Relaxed crystal structures

Fe4HgBi12 (Im-3), relaxed in PBE:
{"group": "Im-3", "cell": {"a": 9.701}, "sites": [["Hg", "2a", 0, 0, 0], ["Fe", "8c", 0.25, 0.25, 0.25], ["Bi", "24g", 0, 0.1622, 0.3292]]}
